Relaxed structures from a DFT study of randomly placed Al atoms on Mo sites in Mo3Al (Pm-3n); 12.0 per 100 lattice sites, or 16% of the Mo sites

They can include metastable forms, forms that only their symmetry keeps from distorting, and reference structures, such as a clean host or a free molecule. Many lattices were held, and may come from another functional. Learned potentials proposed many of the starting structures, and made any amorphous part.

A periodic cell (71 Al and 121 Mo atoms), relaxed in PBEsol with the lattice free:
192
Lattice="-0.0143 -9.858 -9.8242 0.0134 -9.8643 9.8304 -14.7575 -0.0007 -0.0207" pbc="T T T"
Al -12.298 -12.323 -7.371
Al -2.457 -12.305 -7.366
Al -8.606 -9.936 -7.431
Mo -6.102 -9.869 -7.378
Mo -11.081 -9.849 -7.4
Mo -3.767 -9.841 -7.388
Al -12.298 -7.424 -7.397
Al -7.381 -7.435 -7.379
Al -2.462 -7.405 -7.38
Al -13.54 -9.911 -7.321
Al -1.263 -9.9 -7.307
Mo -4.903 -12.347 -6.195
Al -9.895 -7.361 -6.157
Mo -4.919 -7.387 -6.155
Mo -14.759 -12.323 -6.137
Mo -9.835 -12.323 -6.129
Mo -14.748 -7.421 -6.126
Al -2.401 -13.527 -4.959
Al -9.875 -14.779 -4.896
Al -4.934 -14.763 -4.858
Mo -12.315 -13.558 -4.93
Mo -7.43 -13.508 -4.939
Mo -12.294 -11.108 -4.927
Mo -7.385 -11.106 -4.911
Mo -2.51 -11.029 -4.907
Al -9.837 -9.853 -4.931
Al -4.931 -9.867 -4.943
Al -0.009 -9.854 -4.872
Mo -12.282 -8.634 -4.929
Mo -7.369 -8.632 -4.876
Mo -2.47 -8.627 -4.936
Mo -12.293 -6.228 -4.938
Mo -7.412 -6.166 -4.921
Mo -2.469 -6.213 -4.907
Al -9.858 -4.946 -4.916
Mo -4.94 -7.422 -3.773
Mo -9.873 -12.315 -3.676
Al -4.84 -12.273 -3.701
Mo -0.007 -12.314 -3.678
Mo -14.753 -7.371 -3.699
Mo -9.851 -7.4 -3.63
Mo -13.525 -14.798 -2.491
Mo -8.657 -14.781 -2.498
Mo -1.232 -14.781 -2.465
Al -12.322 -12.319 -2.456
Al -7.457 -12.321 -2.455
Al -2.422 -12.294 -2.451
Mo -13.547 -9.854 -2.463
Mo -11.084 -9.869 -2.485
Mo -8.67 -9.867 -2.454
Al -6.167 -9.785 -2.499
Mo -3.637 -9.831 -2.459
Mo -1.217 -9.832 -2.452
Al -12.309 -7.395 -2.454
Al -7.403 -7.396 -2.457
Al -2.481 -7.384 -2.471
Mo -6.16 -4.963 -2.464
Mo -13.478 -4.922 -2.509
Mo -11.071 -4.925 -2.469
Mo -8.612 -4.935 -2.46
Mo -3.758 -4.944 -2.521
Al -7.377 -2.481 -2.471
Al -6.156 -14.901 -2.38
Mo -11.089 -14.801 -2.447
Mo -3.637 -14.797 -2.428
Al -1.24 -4.987 -2.4
Mo -0.017 -17.248 -1.279
Al -4.862 -7.329 -1.256
Mo -14.743 -2.469 -1.256
Mo -9.848 -17.269 -1.249
Mo -4.916 -17.258 -1.203
Mo -9.886 -12.331 -1.224
Al -4.843 -12.325 -1.214
Mo -0.011 -12.294 -1.224
Mo -9.844 -7.382 -1.244
Mo -0.007 -7.388 -1.223
Mo -9.831 -2.473 -1.246
Mo -4.92 -2.469 -1.229
Mo -12.286 -18.477 -0.037
Mo -7.379 -18.505 -0.01
Mo -2.481 -18.477 -0.018
Mo -12.309 -16.086 -0.017
Mo -2.465 -16.077 -0.037
Mo -7.374 -16.033 -0.008
Al -14.753 -14.782 -0.042
Al -9.842 -14.808 -0.012
Al -4.891 -14.784 0.013
Al -12.294 -13.553 -0.012
Mo -7.388 -13.575 -0.01
Al -2.394 -13.55 0.036
Mo -7.416 -11.122 0.016
Mo -12.302 -11.022 0.001
Mo -2.515 -11.038 0.013
Al -9.853 -9.856 -0.017
Al -4.943 -9.9 0.01
Al -0.029 -9.841 0.017
Mo -12.297 -8.618 -0.004
Mo -7.405 -8.641 0.016
Mo -2.479 -8.602 0.004
Mo -7.357 -6.182 0.008
Mo -12.308 -6.134 0.01
Mo -2.481 -6.141 0.012
Al -14.748 -4.919 -0.039
Al -9.845 -4.921 -0.045
Al -4.914 -4.894 -0.008
Mo -12.315 -3.688 -0.004
Mo -7.36 -3.7 -0.001
Mo -2.459 -3.674 -0.009
Mo -12.304 -1.237 0.009
Mo -7.361 -1.248 -0.013
Mo -2.455 -1.233 0.01
Al -9.837 -0.02 -0.013
Mo -9.852 -17.283 1.149
Mo -4.923 -17.238 1.209
Al -14.755 -17.11 1.201
Mo -9.816 -12.327 1.215
Mo -0.001 -12.28 1.212
Mo -9.831 -7.385 1.231
Al -4.936 -7.405 1.247
Mo -0.038 -7.387 1.23
Mo -9.841 -2.464 1.208
Mo -4.9 -2.474 1.22
Mo -14.737 -2.426 1.196
Mo -4.899 -12.321 1.283
Mo -13.49 -14.824 2.425
Mo -8.582 -14.827 2.42
Mo -6.165 -14.827 2.433
Mo -3.686 -14.812 2.445
Al -13.522 -9.846 2.429
Al -12.318 -7.381 2.435
Mo -13.583 -4.914 2.422
Al -11.078 -4.926 2.438
Al -8.571 -4.874 2.379
Mo -1.21 -4.933 2.447
Al -7.33 -2.483 2.441
Mo -11.071 -14.812 2.451
Mo -1.241 -14.811 2.464
Al -7.37 -12.355 2.47
Al -12.283 -12.288 2.454
Al -2.457 -12.314 2.459
Mo -11 -9.854 2.455
Mo -6.161 -9.853 2.474
Mo -3.7 -9.853 2.458
Mo -1.28 -9.87 2.451
Mo -8.605 -9.846 2.451
Al -7.356 -7.396 2.473
Al -2.481 -7.409 2.491
Mo -6.06 -4.957 2.51
Mo -3.686 -4.925 2.457
Mo -9.816 -12.346 3.663
Mo -4.922 -12.342 3.676
Mo -0.012 -12.305 3.693
Mo -9.838 -7.416 3.659
Mo -0.02 -7.411 3.669
Mo -4.933 -7.39 3.767
Al -14.729 -14.803 4.884
Al -4.931 -14.804 4.884
Al -12.269 -13.557 4.895
Mo -7.384 -13.631 4.914
Al -2.505 -13.568 4.854
Al -7.38 -11.123 4.916
Mo -12.289 -11.022 4.898
Mo -2.446 -11.042 4.913
Al -9.813 -9.873 4.918
Al -4.939 -9.896 4.919
Al 0.003 -9.842 4.895
Mo -2.474 -8.704 4.93
Mo -12.265 -8.625 4.873
Mo -7.368 -8.64 4.894
Al -7.413 -6.163 4.914
Al -2.448 -6.176 4.918
Mo -12.307 -6.144 4.878
Al -14.718 -4.938 4.889
Mo -14.701 -12.305 6.118
Mo -9.822 -12.341 6.144
Mo -9.809 -7.406 6.133
Mo -4.86 -7.446 6.136
Mo -4.899 -12.352 6.167
Mo -0.01 -7.391 6.151
Mo -13.521 -9.882 7.337
Al -12.297 -7.409 7.329
Al -12.27 -12.318 7.356
Al -2.446 -12.323 7.365
Mo -11.067 -9.865 7.37
Mo -8.61 -9.855 7.364
Mo -6.139 -9.854 7.362
Mo -3.674 -9.872 7.385
Mo -1.215 -9.875 7.369
Al -7.376 -7.426 7.36
Al -2.448 -7.419 7.353
Al -4.912 -9.867 9.812
Al 0.01 -9.836 9.779

A periodic cell (71 Al and 121 Mo atoms), relaxed in PBEsol with the lattice free:
192
Lattice="4.926 -9.8649 4.9065 14.7448 4.915 -0.0019 -0.012 4.9451 14.7562" pbc="T T T"
Mo 9.824 2.473 1.155
Mo 14.741 2.477 1.244
Mo 1.244 -0.044 2.45
Al 6.159 -0.045 2.439
Al 7.395 2.368 2.447
Al 2.456 -2.511 2.463
Al 7.409 -2.473 2.455
Mo 3.634 -0.009 2.463
Mo 8.681 -0.046 2.459
Mo 11.06 -0.028 2.468
Mo 13.546 -0.024 2.466
Mo 15.917 -0.047 2.473
Al 12.286 2.418 2.45
Mo 13.561 4.899 2.467
Mo 9.857 -2.503 3.677
Mo 14.751 -2.501 3.676
Mo 4.957 -2.43 3.703
Al 9.832 2.318 3.691
Mo 14.744 2.434 3.7
Mo 4.892 2.522 3.651
Al 17.24 -3.724 4.839
Al 7.404 -8.648 4.896
Mo 7.375 -6.168 4.914
Mo 12.299 -6.191 4.906
Al 9.804 -4.976 4.878
Al 14.769 -4.967 4.852
Al 4.937 -4.906 4.871
Mo 12.289 -3.809 4.926
Mo 2.436 -3.703 4.915
Al 7.383 -3.688 4.894
Mo 2.478 -1.265 4.899
Al 12.302 -1.267 4.914
Mo 7.37 -1.172 4.893
Mo 17.203 -1.191 4.912
Al 4.927 0.013 4.894
Al 9.863 -0.045 4.942
Al 14.725 -0.037 4.925
Al 2.603 1.242 4.909
Mo 7.426 1.198 4.935
Mo 12.288 1.283 4.939
Mo 7.352 3.715 4.907
Mo 12.262 3.652 4.889
Al 14.751 4.849 4.925
Al 9.817 4.873 4.997
Mo 4.901 -7.384 6.061
Mo 9.813 -7.412 6.136
Mo 9.825 -2.553 6.103
Mo 14.73 -2.524 6.091
Mo 14.736 2.427 6.137
Mo 4.909 -2.438 6.153
Mo 9.818 2.431 6.203
Mo 4.907 2.475 6.155
Al 7.356 -7.38 7.34
Al 11.032 -5.031 7.313
Al 16.004 -5.036 7.268
Mo 3.673 -4.93 7.349
Mo 6.123 -4.93 7.328
Mo 8.531 -4.882 7.294
Al 13.527 -4.936 7.266
Al 17.194 -2.485 7.318
Al 7.364 -2.429 7.341
Al 2.451 -2.453 7.371
Al 12.284 -2.439 7.352
Mo 1.246 0.013 7.38
Mo 3.689 0.008 7.355
Mo 6.141 0.029 7.371
Mo 8.594 0.031 7.367
Mo 11.052 0.003 7.369
Mo 13.516 0.029 7.35
Mo 15.981 -0.005 7.356
Al 2.43 2.484 7.362
Al 7.369 2.485 7.353
Al 12.282 2.483 7.391
Mo 8.649 4.912 7.441
Mo 11.067 4.94 7.435
Mo 13.53 4.946 7.358
Mo 4.869 2.53 8.529
Al 4.886 -7.256 8.562
Mo 4.928 -2.438 8.602
Al 9.83 -2.436 8.607
Al 14.695 -2.289 8.597
Mo 9.845 2.449 8.611
Mo 14.73 2.473 8.595
Mo 14.767 7.388 8.604
Mo 7.344 -6.088 9.815
Al 9.807 -4.928 9.833
Al 4.909 -4.848 9.807
Mo 7.392 -3.731 9.804
Mo 2.458 -1.201 9.829
Mo 12.284 -1.232 9.843
Mo 17.195 -1.16 9.831
Al 9.805 -0.002 9.843
Al 14.744 0.021 9.842
Al 4.908 0.064 9.828
Mo 2.451 1.245 9.809
Mo 12.275 1.173 9.824
Mo 7.382 1.313 9.815
Mo 17.193 1.27 9.835
Mo 7.377 3.641 9.797
Mo 2.427 3.731 9.835
Al 14.735 4.953 9.839
Mo 12.28 6.224 9.839
Mo 12.328 -3.728 9.917
Al 17.148 -3.696 9.896
Al 7.305 -1.208 9.879
Al 12.292 3.692 9.863
Al 9.839 4.924 9.874
Mo 4.906 -2.442 11.04
Mo 14.745 2.459 11.045
Al 4.894 -7.25 11.05
Mo 9.842 -2.516 11.126
Mo 14.751 -2.468 11.105
Mo 9.848 2.445 11.085
Al 4.9 2.479 11.062
Al 14.746 7.392 11.092
Al 11.054 -4.978 12.206
Mo 6.139 -4.937 12.296
Mo 8.538 -4.923 12.306
Al 7.354 -2.465 12.276
Al 12.296 -2.47 12.322
Al 17.217 -2.458 12.304
Mo 3.688 0.028 12.321
Mo 6.156 0.043 12.301
Mo 8.613 0.015 12.281
Mo 11.07 -0.006 12.276
Mo 13.509 -0.01 12.282
Mo 15.968 -0.01 12.3
Mo 18.41 -0.015 12.275
Al 2.451 2.471 12.316
Al 7.363 2.472 12.311
Al 12.298 2.453 12.288
Al 17.199 2.483 12.297
Mo 3.674 4.92 12.326
Mo 6.14 4.897 12.299
Mo 8.595 4.906 12.313
Mo 11.051 4.937 12.306
Mo 15.983 4.939 12.307
Mo 13.507 4.957 12.307
Al 12.285 7.396 12.342
Mo 14.737 -2.461 13.523
Mo 4.907 -2.446 13.51
Mo 9.8 -2.445 13.513
Mo 9.839 2.453 13.525
Mo 14.75 2.485 13.522
Mo 9.803 7.376 13.522
Mo 4.904 2.472 13.58
Mo 14.742 7.388 13.602
Al 9.823 -4.93 14.739
Mo 7.356 -3.681 14.75
Mo 7.372 -1.234 14.742
Mo 12.292 -1.173 14.734
Al 9.835 -0.005 14.742
Al 14.754 -0.006 14.743
Mo 7.389 1.225 14.748
Mo 12.297 1.231 14.748
Al 17.206 1.227 14.749
Mo 7.363 6.123 14.737
Al 4.898 -4.939 14.754
Al 12.351 -3.691 14.817
Mo 17.194 -1.31 14.75
Al 4.932 0.017 14.774
Mo 2.451 1.242 14.757
Mo 2.444 3.661 14.783
Mo 7.385 3.693 14.757
Mo 12.294 3.683 14.76
Mo 17.195 3.74 14.762
Al 4.895 4.929 14.771
Al 9.835 4.921 14.763
Al 14.74 4.931 14.763
Mo 12.278 6.124 14.758
Mo 12.271 8.56 14.811
Al 14.725 9.845 14.752
Mo 4.922 -2.427 15.932
Mo 9.833 -2.468 15.976
Mo 14.731 -2.458 15.994
Mo 9.836 2.447 15.954
Mo 4.926 2.473 15.979
Mo 14.752 2.459 15.959
Mo 6.154 -4.943 17.228
Al 7.372 -2.483 17.207
Al 12.278 -2.469 17.199
Al 3.685 0.006 17.2
Mo 6.214 -0.025 17.202
Mo 8.606 -0.022 17.193
Mo 11.069 -0.011 17.207
Mo 13.493 -0.014 17.198
Mo 15.959 -0.015 17.192
Mo 18.416 -0.038 17.209
Al 12.291 2.442 17.221
Al 17.202 2.479 17.198
Mo 9.822 -2.469 18.398
Mo 4.925 -2.444 18.449

A periodic cell (71 Al and 121 Mo atoms), relaxed in PBEsol with the lattice free:
192
Lattice="0.008 -9.8151 -9.842 0.0169 -9.8287 9.8555 -14.7801 -4.8922 -0.0033" pbc="T T T"
Mo -9.852 -12.253 -8.619
Al -4.865 -12.234 -8.599
Mo -13.539 -14.706 -7.417
Mo -11.044 -14.689 -7.369
Mo -8.673 -14.674 -7.383
Al -12.306 -12.258 -7.372
Al -2.445 -12.284 -7.37
Al -7.355 -12.24 -7.361
Mo -3.684 -9.903 -7.399
Mo -1.168 -9.862 -7.38
Mo -6.076 -9.783 -7.412
Al -0.049 -12.313 -6.175
Mo -9.838 -12.233 -6.16
Mo -4.874 -12.272 -6.079
Mo -0.003 -7.355 -6.142
Al -12.178 -15.949 -4.976
Al -4.898 -9.799 -4.955
Mo -12.338 -18.453 -4.878
Mo -7.4 -15.928 -4.905
Al -14.744 -14.673 -4.936
Al -9.841 -14.684 -4.914
Al -4.898 -14.723 -4.911
Mo -12.315 -13.453 -4.91
Mo -7.401 -13.489 -4.919
Mo -2.439 -13.526 -4.9
Mo -12.326 -11.034 -4.905
Mo -7.387 -11.013 -4.9
Mo -2.407 -11.049 -4.92
Al -9.865 -9.783 -4.921
Mo -7.333 -8.557 -4.928
Mo -2.439 -8.581 -4.899
Mo -2.481 -6.128 -4.903
Al -0.007 -4.911 -4.916
Al -9.769 -17.208 -3.677
Mo -4.909 -17.181 -3.657
Al -0.016 -12.366 -3.682
Mo -9.817 -12.224 -3.694
Mo -4.906 -12.244 -3.721
Mo -0.001 -7.368 -3.692
Mo -9.832 -7.337 -3.708
Mo -4.94 -7.351 -3.63
Mo -13.525 -19.613 -2.451
Al -6.147 -14.773 -2.491
Mo -13.548 -14.687 -2.452
Mo -3.618 -14.689 -2.468
Mo -1.197 -14.728 -2.461
Al -7.392 -12.264 -2.474
Al -12.308 -12.237 -2.462
Mo -13.62 -9.808 -2.451
Al -11.095 -9.8 -2.474
Mo -8.603 -9.811 -2.496
Al -6.139 -9.771 -2.521
Mo -1.126 -9.824 -2.468
Al -3.643 -9.728 -2.547
Al -12.336 -7.363 -2.475
Al -2.44 -7.358 -2.462
Al -7.4 -7.342 -2.47
Mo -6.086 -4.895 -2.461
Mo -3.719 -4.908 -2.476
Mo -1.22 -4.91 -2.451
Mo -11.052 -19.627 -2.426
Mo -8.599 -19.638 -2.418
Al -12.214 -17.175 -2.433
Al -7.384 -17.181 -2.44
Al -2.441 -17.181 -2.445
Mo -11.049 -14.686 -2.436
Mo -8.681 -14.708 -2.443
Al -2.464 -12.254 -2.447
Mo -4.902 -17.132 -1.299
Mo -4.936 -7.4 -1.252
Mo -9.854 -7.347 -1.292
Al -14.682 -17.231 -1.18
Mo -9.817 -17.198 -1.162
Mo 0.01 -17.174 -1.223
Al -4.941 -12.394 -1.202
Mo -14.769 -12.279 -1.236
Mo -9.83 -12.251 -1.217
Mo -0.006 -2.45 -1.236
Mo -12.295 -23.306 0.015
Mo -12.3 -20.874 0.01
Mo -7.33 -20.857 0.021
Al -14.76 -19.637 0.032
Al -9.837 -19.642 0.039
Al -4.858 -19.591 -0.034
Mo -12.311 -18.42 0.01
Mo -7.303 -18.395 0.026
Al -2.354 -18.429 -0.036
Mo -12.319 -15.945 0.024
Mo -7.404 -15.933 -0.017
Mo -2.47 -15.926 0.014
Al -14.761 -14.73 0.025
Al -9.868 -14.717 0.019
Al -4.913 -14.73 0.022
Mo -2.437 -13.561 0.024
Mo -12.324 -13.502 -0.008
Mo -7.417 -13.495 0.041
Mo -12.301 -11.049 -0.01
Mo -7.422 -11.047 -0.003
Al -9.843 -9.788 -0.05
Mo -12.287 -8.569 -0.027
Mo -7.358 -8.612 -0.046
Mo -2.44 -8.56 -0.031
Mo -2.464 -6.17 -0.012
Mo -12.334 -6.1 -0.02
Mo -7.402 -6.141 -0.025
Al -4.918 -4.969 0.021
Al -9.87 -4.91 -0.048
Al -0.003 -4.926 0.004
Mo -7.402 -3.662 0.002
Mo -2.464 -3.685 -0.003
Mo -2.483 -1.297 0.016
Al -2.377 -11.059 0.128
Al -4.903 -9.825 0.105
Mo -14.75 -22.081 1.246
Mo -9.867 -17.186 1.241
Al -4.898 -17.152 1.221
Mo -9.844 -12.238 1.231
Al -9.867 -7.36 1.21
Mo -0.012 -7.37 1.222
Mo -0.013 -2.475 1.163
Mo -4.912 -12.268 1.28
Mo -0.022 -12.305 1.33
Mo -4.935 -7.384 1.276
Al -12.297 -12.252 2.445
Al -13.539 -9.867 2.401
Al -12.295 -7.382 2.447
Mo -1.281 -4.901 2.439
Mo -13.519 -19.64 2.484
Mo -11.125 -19.628 2.493
Al -8.595 -19.638 2.49
Al -12.331 -17.169 2.464
Al -7.425 -17.156 2.479
Al -2.391 -17.226 2.477
Mo -3.624 -14.788 2.483
Mo -13.535 -14.696 2.467
Mo -11.055 -14.727 2.48
Mo -8.669 -14.727 2.47
Mo -1.219 -14.744 2.486
Al -6.15 -14.564 2.465
Al -2.463 -12.3 2.501
Al -7.407 -12.244 2.474
Mo -11.029 -9.795 2.469
Mo -8.618 -9.792 2.458
Mo -6.207 -9.797 2.482
Al -3.678 -9.786 2.546
Mo -1.143 -9.81 2.461
Al -2.454 -7.374 2.466
Al -7.417 -7.335 2.455
Al -6.159 -4.948 2.51
Mo -3.639 -4.894 2.493
Mo -9.883 -17.187 3.688
Al -4.819 -17.217 3.712
Mo -4.934 -12.257 3.709
Mo 0.006 -12.296 3.727
Mo -9.857 -12.241 3.692
Mo -4.933 -7.351 3.682
Mo 0 -7.359 3.702
Mo -9.84 -7.334 3.682
Mo -12.322 -18.383 4.933
Mo -12.306 -15.944 4.925
Al -14.761 -14.711 4.926
Al -9.85 -14.714 4.945
Al -4.913 -14.732 4.928
Mo -12.302 -13.498 4.907
Mo -7.379 -13.479 4.917
Mo -2.451 -13.507 4.94
Mo -2.44 -11.052 4.937
Mo -12.316 -11.038 4.906
Mo -7.392 -11.023 4.941
Al -9.859 -9.786 4.933
Al -4.933 -9.796 4.931
Mo -7.402 -8.596 4.914
Mo -2.445 -8.595 4.932
Mo -2.473 -6.162 4.944
Al -0.012 -4.952 4.901
Mo -7.395 -15.926 4.953
Mo -9.851 -12.262 6.15
Mo -4.922 -12.251 6.119
Mo 0.004 -12.273 6.171
Mo 0.007 -7.366 6.156
Mo -13.536 -14.724 7.389
Mo -11.145 -14.719 7.385
Al -8.612 -14.719 7.379
Al -12.315 -12.26 7.375
Al -7.372 -12.293 7.38
Al -2.463 -12.296 7.384
Mo -3.683 -9.867 7.377
Mo -1.232 -9.852 7.381
Mo -6.166 -9.83 7.39
Mo -9.854 -12.277 8.608
Al -4.933 -12.287 8.609
Al 0.013 -9.838 9.838

A periodic cell (48 Al and 144 Mo atoms), relaxed in PBEsol with the lattice free:
192
Lattice="-0.0009 -9.8184 -9.8171 -0.0009 -9.8183 9.817 -14.72 -0.0013 -0.0001" pbc="T T T"
Mo -13.495 -9.819 -7.363
Mo -11.041 -9.819 -7.363
Mo -8.588 -9.818 -7.363
Mo -6.134 -9.819 -7.363
Mo -3.681 -9.818 -7.363
Mo -1.228 -9.818 -7.363
Al -12.268 -7.364 -7.363
Al -7.361 -7.364 -7.363
Al -2.454 -7.363 -7.363
Mo -9.813 -12.274 -6.135
Mo -4.907 -12.274 -6.135
Mo 0 -12.273 -6.135
Mo -9.813 -7.365 -6.136
Mo -4.907 -7.365 -6.136
Mo 0 -7.364 -6.135
Mo -12.268 -13.502 -4.909
Mo -7.361 -13.502 -4.909
Mo -2.454 -13.502 -4.909
Mo -12.268 -11.047 -4.909
Mo -7.361 -11.047 -4.909
Mo -2.455 -11.046 -4.909
Al -9.815 -9.819 -4.908
Al -4.909 -9.819 -4.908
Al -0.002 -9.818 -4.908
Mo -12.267 -8.593 -4.909
Mo -7.361 -8.593 -4.909
Mo -2.454 -8.592 -4.909
Mo -12.268 -6.138 -4.909
Mo -7.361 -6.138 -4.909
Mo -2.454 -6.137 -4.909
Al -9.815 -4.91 -4.909
Al -4.908 -4.91 -4.908
Al -0.002 -4.91 -4.908
Mo -9.814 -12.274 -3.681
Mo -4.907 -12.273 -3.681
Mo -0.001 -12.273 -3.681
Mo -9.814 -7.364 -3.681
Mo -4.907 -7.364 -3.681
Mo 0 -7.364 -3.681
Mo -13.495 -14.728 -2.454
Mo -11.042 -14.728 -2.455
Mo -8.588 -14.727 -2.454
Mo -6.135 -14.728 -2.454
Mo -3.682 -14.727 -2.454
Mo -1.228 -14.728 -2.454
Al -12.268 -12.273 -2.454
Al -7.361 -12.273 -2.455
Al -2.455 -12.273 -2.454
Mo -13.494 -9.818 -2.454
Mo -11.041 -9.819 -2.454
Mo -8.588 -9.818 -2.454
Mo -6.134 -9.819 -2.454
Mo -3.681 -9.818 -2.454
Mo -1.228 -9.818 -2.454
Al -12.268 -7.364 -2.455
Al -7.361 -7.364 -2.455
Al -2.454 -7.363 -2.454
Mo -13.494 -4.909 -2.454
Mo -11.041 -4.91 -2.455
Mo -8.587 -4.909 -2.454
Mo -6.134 -4.91 -2.454
Mo -3.681 -4.909 -2.454
Mo -1.227 -4.909 -2.454
Al -12.267 -2.455 -2.455
Al -7.36 -2.455 -2.455
Al -2.454 -2.454 -2.455
Mo -9.814 -17.183 -1.227
Mo -4.907 -17.183 -1.227
Mo -0.001 -17.182 -1.227
Mo -9.813 -12.274 -1.227
Mo -4.907 -12.274 -1.227
Mo 0 -12.273 -1.227
Mo -9.813 -7.365 -1.227
Mo -4.906 -7.364 -1.227
Mo 0 -7.364 -1.227
Mo -9.813 -2.456 -1.227
Mo -4.906 -2.455 -1.227
Mo 0.001 -2.455 -1.227
Mo -12.268 -18.412 -0.001
Mo -7.361 -18.411 -0.001
Mo -2.454 -18.411 -0.001
Mo -12.268 -15.956 -0.001
Mo -7.362 -15.956 -0.001
Mo -2.455 -15.955 -0.001
Al -9.815 -14.729 0
Al -4.909 -14.728 0
Al -0.002 -14.728 0.001
Mo -12.267 -13.502 -0.001
Mo -7.361 -13.502 -0.001
Mo -2.454 -13.501 0
Mo -12.268 -11.047 -0.001
Mo -7.361 -11.047 -0.001
Mo -2.455 -11.046 0
Al -9.815 -9.819 0
Al -4.908 -9.819 0
Al -0.002 -9.818 0
Mo -12.267 -8.593 -0.001
Mo -7.36 -8.593 -0.001
Mo -2.454 -8.592 0
Mo -12.267 -6.138 0
Mo -7.361 -6.137 0
Mo -2.454 -6.137 0
Al -9.814 -4.91 0
Al -4.908 -4.91 0
Al -0.001 -4.909 0
Mo -12.266 -3.684 -0.001
Mo -7.36 -3.684 -0.001
Mo -2.453 -3.683 0
Mo -12.267 -1.229 -0.001
Mo -7.36 -1.228 -0.001
Mo -2.454 -1.228 0
Al -9.814 -0.001 0
Al -4.907 -0.001 0
Al -0.001 0 0.001
Mo -9.814 -17.183 1.227
Mo -4.908 -17.183 1.227
Mo -0.001 -17.182 1.228
Mo -9.814 -12.274 1.227
Mo -4.907 -12.273 1.228
Mo -0.001 -12.273 1.228
Mo -9.814 -7.364 1.227
Mo -4.907 -7.364 1.228
Mo 0 -7.363 1.228
Mo -9.813 -2.456 1.228
Mo -4.906 -2.455 1.228
Mo 0 -2.454 1.228
Mo -13.495 -14.728 2.454
Mo -11.041 -14.729 2.454
Mo -8.588 -14.727 2.454
Mo -6.135 -14.728 2.454
Mo -3.682 -14.727 2.454
Mo -1.228 -14.728 2.454
Al -12.268 -12.274 2.454
Al -7.361 -12.273 2.454
Al -2.455 -12.273 2.454
Mo -13.494 -9.818 2.454
Mo -11.041 -9.819 2.454
Mo -8.588 -9.818 2.454
Mo -6.134 -9.819 2.454
Mo -3.681 -9.818 2.454
Mo -1.228 -9.818 2.454
Al -12.268 -7.364 2.454
Al -7.361 -7.364 2.454
Al -2.454 -7.363 2.454
Mo -13.494 -4.909 2.455
Mo -11.04 -4.91 2.454
Mo -8.587 -4.909 2.454
Mo -6.134 -4.91 2.454
Mo -3.681 -4.908 2.455
Mo -1.227 -4.909 2.454
Al -12.267 -2.455 2.454
Al -7.36 -2.455 2.454
Al -2.454 -2.454 2.454
Mo -9.814 -12.274 3.681
Mo -4.907 -12.274 3.682
Mo 0 -12.273 3.682
Mo -9.813 -7.365 3.682
Mo -4.906 -7.364 3.682
Mo 0 -7.364 3.682
Mo -12.268 -13.502 4.908
Mo -7.361 -13.502 4.908
Mo -2.454 -13.502 4.908
Mo -12.268 -11.047 4.908
Mo -7.361 -11.047 4.908
Mo -2.455 -11.046 4.908
Al -9.815 -9.819 4.909
Al -4.909 -9.819 4.909
Al -0.002 -9.819 4.909
Mo -12.267 -8.593 4.908
Mo -7.36 -8.593 4.908
Mo -2.454 -8.592 4.908
Mo -12.268 -6.138 4.908
Mo -7.361 -6.137 4.908
Mo -2.454 -6.137 4.908
Al -9.815 -4.91 4.909
Al -4.908 -4.91 4.909
Al -0.002 -4.909 4.909
Mo -9.814 -12.274 6.136
Mo -4.907 -12.273 6.136
Mo -0.001 -12.273 6.136
Mo -9.814 -7.365 6.136
Mo -4.907 -7.364 6.136
Mo 0 -7.364 6.136
Mo -13.494 -9.819 7.363
Mo -11.041 -9.819 7.362
Mo -8.588 -9.818 7.363
Mo -6.134 -9.819 7.362
Mo -3.681 -9.818 7.363
Mo -1.228 -9.819 7.363
Al -12.268 -7.364 7.363
Al -7.361 -7.364 7.362
Al -2.454 -7.363 7.363
